Relaxed crystal structures

Mn2CrAl (Fm-3m), relaxed in PBE:
{"group": "Fm-3m", "cell": {"a": 5.725}, "sites": [["Al", "4a", 0, 0, 0], ["Cr", "4b", 0.5, 0.5, 0.5], ["Mn", "8c", 0.25, 0.25, 0.25]]}

WCrMnAl (F-43m), relaxed in PBE:
{"group": "F-43m", "cell": {"a": 5.961}, "sites": [["Al", "4a", 0, 0, 0], ["W", "4b", 0.5, 0.5, 0.5], ["Mn", "4c", 0.25, 0.25, 0.25], ["Cr", "4d", 0.75, 0.75, 0.75]]}

CrCoPt2 (P4/mmm), relaxed in PBE:
{"group": "P4/mmm", "cell": {"a": 3.849, "c": 3.733}, "sites": [["Cr", "1a", 0, 0, 0], ["Co", "1c", 0.5, 0.5, 0], ["Pt", "2e", 0, 0.5, 0.5]]}

Fe2CrSi (Fm-3m), relaxed in PBE:
{"group": "Fm-3m", "cell": {"a": 5.591}, "sites": [["Si", "4a", 0, 0, 0], ["Cr", "4b", 0.5, 0.5, 0.5], ["Fe", "8c", 0.25, 0.25, 0.25]]}
